Relaxed structures: I4/mmm In(101) on Pm-3m HoHg(111)

9 cells of In(101) on 4 of HoHg(111), with [1-1-1] along [10-1]; the film is strained by +4.3% and +3.7% in the plane and −6.9% along its normal. The learned potential PET-MAD placed the film on the substrate, for up to three pairs of terminations. DFT then relaxed up to 6 Å on each side of the interface, with the rest of the substrate held and the rest of the film rigid, and the same atoms of each slab alone.

The interface (Hg24Ho24In45), relaxed in r2SCAN+rVV10:
93
Lattice="10.352 0 0 -5.176 8.9651 0 0 0 38.4" pbc="T T F"
Hg -0.004 2.989 7.217
Hg 5.172 2.989 7.217
Hg -2.592 7.471 7.217
Hg 2.584 7.471 7.217
Ho 2.587 1.492 8.115
Ho 7.763 1.492 8.115
Ho -0.001 5.974 8.115
Ho 5.175 5.974 8.115
Hg 2.584 4.481 9.075
Hg 7.76 4.481 9.075
Hg -0.004 8.964 9.075
Hg 5.172 8.964 9.075
Ho -0.003 2.985 10.251
Ho 5.173 2.985 10.251
Ho -2.591 7.468 10.251
Ho 2.585 7.468 10.251
Hg 2.585 1.497 11.314
Hg 7.761 1.497 11.314
Hg -0.003 5.979 11.314
Hg 5.173 5.979 11.314
Ho 0 0 12.39
Ho 5.176 0 12.39
Ho -2.588 4.483 12.39
Ho 2.588 4.483 12.39
Hg 0 2.988 13.446
Hg 5.176 2.988 13.446
Hg -2.588 7.471 13.446
Hg 2.588 7.471 13.446
Ho 2.605 1.486 14.459
Ho 7.789 1.556 14.458
Ho -0.04 5.926 14.457
Ho 5.243 5.939 14.454
Hg 0.047 8.94 15.533
Hg 2.607 4.486 15.569
Hg -5.167 8.951 15.568
Hg -2.58 4.481 15.789
Ho 2.613 7.46 16.479
Ho 0.095 2.937 16.609
Ho 5.113 2.921 16.608
Ho -2.559 7.565 16.608
Hg 7.776 1.519 17.483
Hg 5.248 5.939 17.474
Hg -0.012 5.961 17.483
Hg 2.597 1.494 17.777
Ho 2.622 4.871 18.846
Ho 4.862 8.747 18.846
Ho 0.352 8.766 18.871
Ho -2.555 4.466 18.974
In 0.26 2.842 19.756
In 4.987 2.854 19.771
In -2.562 7.707 19.773
In 7.827 1.617 20.7
In -0.071 5.869 20.698
In 5.345 5.881 20.75
In 2.628 7.454 20.779
In 1.053 0.581 21.675
In 4.151 0.597 21.737
In 2.615 3.289 21.675
In -2.542 4.461 22.274
In 9.361 1.698 23.561
In 6.149 1.808 23.556
In 0.626 4.503 23.561
In 4.426 4.604 23.576
In -1.08 7.228 23.557
In 5.989 7.322 23.576
In 2.416 7.572 23.681
In 0.695 0.597 26.037
In 4.146 0.597 26.037
In 7.597 0.597 26.037
In -1.03 3.585 26.037
In 2.421 3.585 26.037
In 5.871 3.585 26.037
In -2.756 6.573 26.037
In 0.695 6.573 26.037
In 4.146 6.573 26.037
In 0.715 2.592 28.516
In 4.165 2.592 28.516
In 7.616 2.592 28.516
In -1.011 5.581 28.516
In 2.44 5.581 28.516
In 5.891 5.581 28.516
In -2.736 8.569 28.516
In 0.715 8.569 28.516
In 4.165 8.569 28.516
In 2.459 1.608 31.12
In 5.909 1.608 31.12
In 9.36 1.608 31.12
In 0.733 4.596 31.12
In 4.184 4.596 31.12
In 7.635 4.596 31.12
In -0.992 7.585 31.12
In 2.459 7.585 31.12
In 5.909 7.585 31.12

The strained slab of I4/mmm In(101) alone (In45), relaxed in r2SCAN+rVV10:
45
Lattice="10.352 0 0 -5.176 8.9651 0 0 0 24" pbc="T T F"
In 0.857 2.465 7.021
In 4.308 2.465 7.021
In 7.759 2.465 7.021
In -0.868 5.454 7.021
In 2.583 5.454 7.021
In 6.033 5.454 7.021
In -2.593 8.442 7.021
In 0.857 8.442 7.021
In 4.308 8.442 7.021
In 2.57 1.488 9.555
In 6.021 1.488 9.555
In 9.471 1.488 9.555
In 0.845 4.477 9.555
In 4.295 4.477 9.555
In 7.746 4.477 9.555
In -0.881 7.465 9.555
In 2.57 7.465 9.555
In 6.021 7.465 9.555
In 0.795 0.542 11.999
In 4.246 0.542 11.999
In 7.696 0.542 11.999
In -0.93 3.53 11.999
In 2.52 3.53 11.999
In 5.971 3.53 11.999
In -2.656 6.519 11.999
In 0.795 6.519 11.999
In 4.246 6.519 11.999
In 0.815 2.538 14.477
In 4.265 2.538 14.477
In 7.716 2.538 14.477
In -0.911 5.526 14.477
In 2.54 5.526 14.477
In 5.991 5.526 14.477
In -2.636 8.514 14.477
In 0.815 8.514 14.477
In 4.265 8.514 14.477
In -0.892 1.553 17.082
In 2.559 1.553 17.082
In 6.009 1.553 17.082
In -2.617 4.541 17.082
In 0.833 4.541 17.082
In 4.284 4.541 17.082
In -4.343 7.53 17.082
In -0.892 7.53 17.082
In 2.559 7.53 17.082

The interface (Hg24Ho24In45), relaxed in r2SCAN+rVV10:
93
Lattice="10.352 0 0 -5.176 8.9651 0 0 0 38.4" pbc="T T F"
Ho 2.581 4.477 7.312
Ho 7.757 4.477 7.312
Ho -0.007 8.959 7.312
Ho 5.169 8.959 7.312
Hg -0.005 2.984 8.039
Hg 5.171 2.984 8.039
Hg -2.593 7.466 8.039
Hg 2.583 7.466 8.039
Ho 2.583 1.486 9.339
Ho 7.759 1.486 9.339
Ho -0.005 5.968 9.339
Ho 5.171 5.968 9.339
Hg 2.583 4.481 10.402
Hg 7.759 4.481 10.402
Hg -0.005 8.963 10.402
Hg 5.171 8.963 10.402
Ho -0.001 2.985 11.558
Ho 5.175 2.985 11.558
Ho -2.589 7.467 11.558
Ho 2.587 7.467 11.558
Hg 2.588 1.494 12.621
Hg 7.764 1.494 12.621
Hg 0 5.977 12.621
Hg 5.176 5.977 12.621
Ho 0 0 13.678
Ho 5.176 0 13.678
Ho -2.588 4.483 13.678
Ho 2.588 4.483 13.678
Hg 2.588 7.47 14.738
Hg 0.006 2.98 14.818
Hg 5.163 2.992 14.814
Hg -2.598 7.473 14.797
Ho 7.753 1.531 15.726
Ho -0.041 5.961 15.729
Ho 5.2 5.959 15.729
Ho 2.593 1.486 15.805
Hg 0.028 0.006 16.701
Hg 5.162 0.022 16.725
Hg 2.599 4.45 16.711
Hg 7.749 4.484 16.794
Ho 2.564 7.47 17.956
Ho -0.106 3.029 18.18
Ho 5.259 3.062 18.311
Ho -2.613 7.347 18.26
Hg 7.74 1.407 18.69
Hg 0.062 6 18.691
Hg 5.052 6.029 18.691
Hg 2.57 1.497 18.815
In 2.569 4.602 19.836
In 0.091 8.826 19.842
In 5.017 8.937 19.775
In -1.165 5.344 21.112
In 7.595 2.632 21.191
In 6.101 5.341 21.185
In 0.611 2.654 21.295
In 2.591 7.455 21.297
In -2.754 8.235 21.337
In 4.439 2.403 21.361
In 6.251 0.515 23.106
In 1.363 5.052 23.058
In 5.102 7.589 23.126
In 2.456 1.447 23.439
In 9.313 1.47 23.464
In 4.278 4.505 23.488
In -0.904 7.229 23.477
In 7.683 4.404 23.636
In 0.768 0.432 25.849
In 4.219 0.432 25.849
In 7.67 0.432 25.849
In -0.957 3.42 25.849
In 2.494 3.42 25.849
In 5.945 3.42 25.849
In -2.682 6.409 25.849
In 0.768 6.409 25.849
In 4.219 6.409 25.849
In 0.788 2.428 28.327
In 4.239 2.428 28.327
In 7.689 2.428 28.327
In -0.937 5.416 28.327
In 2.513 5.416 28.327
In 5.964 5.416 28.327
In -2.663 8.404 28.327
In 0.788 8.404 28.327
In 4.239 8.404 28.327
In 2.532 1.443 30.932
In 5.983 1.443 30.932
In 9.434 1.443 30.932
In 0.807 4.431 30.932
In 4.258 4.431 30.932
In 7.708 4.431 30.932
In -0.919 7.42 30.932
In 2.532 7.42 30.932
In 5.983 7.42 30.932
